Relaxed point defects in Pd13Zr7 (P4/mmm)

Each is one defect in a periodic cell, named by the atoms that it adds and removes. Nearby atoms may have rearranged, and its site needn't be the most stable one. Unless it was free, the lattice is the bulk crystal's, which may come from another functional.

One interstitial H atom (HPd26Zr14), relaxed in r2SCAN with the lattice free:
41
Lattice="3.4519 -3.4457 0 -0.0054 -3.451 29.1268 0 0 -58.2537" pbc="T T T"
Zr 1.695 -1.767 -56.581
Pd 1.689 -1.776 -53.779
Pd 1.708 -1.755 -50.95
Zr 1.724 -1.742 -48.025
Pd 1.725 -1.741 -45.102
Zr 0.003 -0.014 -43.693
Pd 1.734 -1.732 -42.283
Pd 3.449 -3.466 -40.771
Pd 3.439 -3.477 -37.951
Zr 3.441 -3.473 -35.043
Pd 3.403 -3.507 -32.078
Pd 3.282 -3.612 -29.129
Pd 0.171 -3.312 -29.129
Pd 3.403 -3.507 -26.181
Pd 0.05 -3.417 -26.181
Zr 0.012 -3.451 -23.216
Zr 3.441 -3.473 -23.216
Pd 3.439 -3.477 -20.308
Pd 0.014 -3.446 -20.308
Pd 0.004 -3.458 -17.488
Pd 3.449 -3.466 -17.488
Pd 1.734 -1.732 -15.976
Zr 0.003 -0.014 -14.566
Pd 1.725 -1.741 -13.157
Zr 1.729 -5.182 -10.234
Zr 1.724 -1.742 -10.234
Pd 1.744 -5.168 -7.309
Pd 1.708 -1.755 -7.309
Pd 1.764 -5.148 -4.48
Pd 1.689 -1.776 -4.48
Zr 1.758 -5.157 -1.678
Zr 1.695 -1.767 -1.678
H 1.726 -3.462 -0.003
Zr 1.758 -5.157 1.673
Pd 1.764 -5.148 4.475
Pd 1.744 -5.168 7.304
Zr 1.729 -5.182 10.229
Pd 0.004 -3.458 17.483
Pd 0.014 -3.447 20.302
Zr 0.012 -3.451 23.21
Pd 0.05 -3.417 26.175
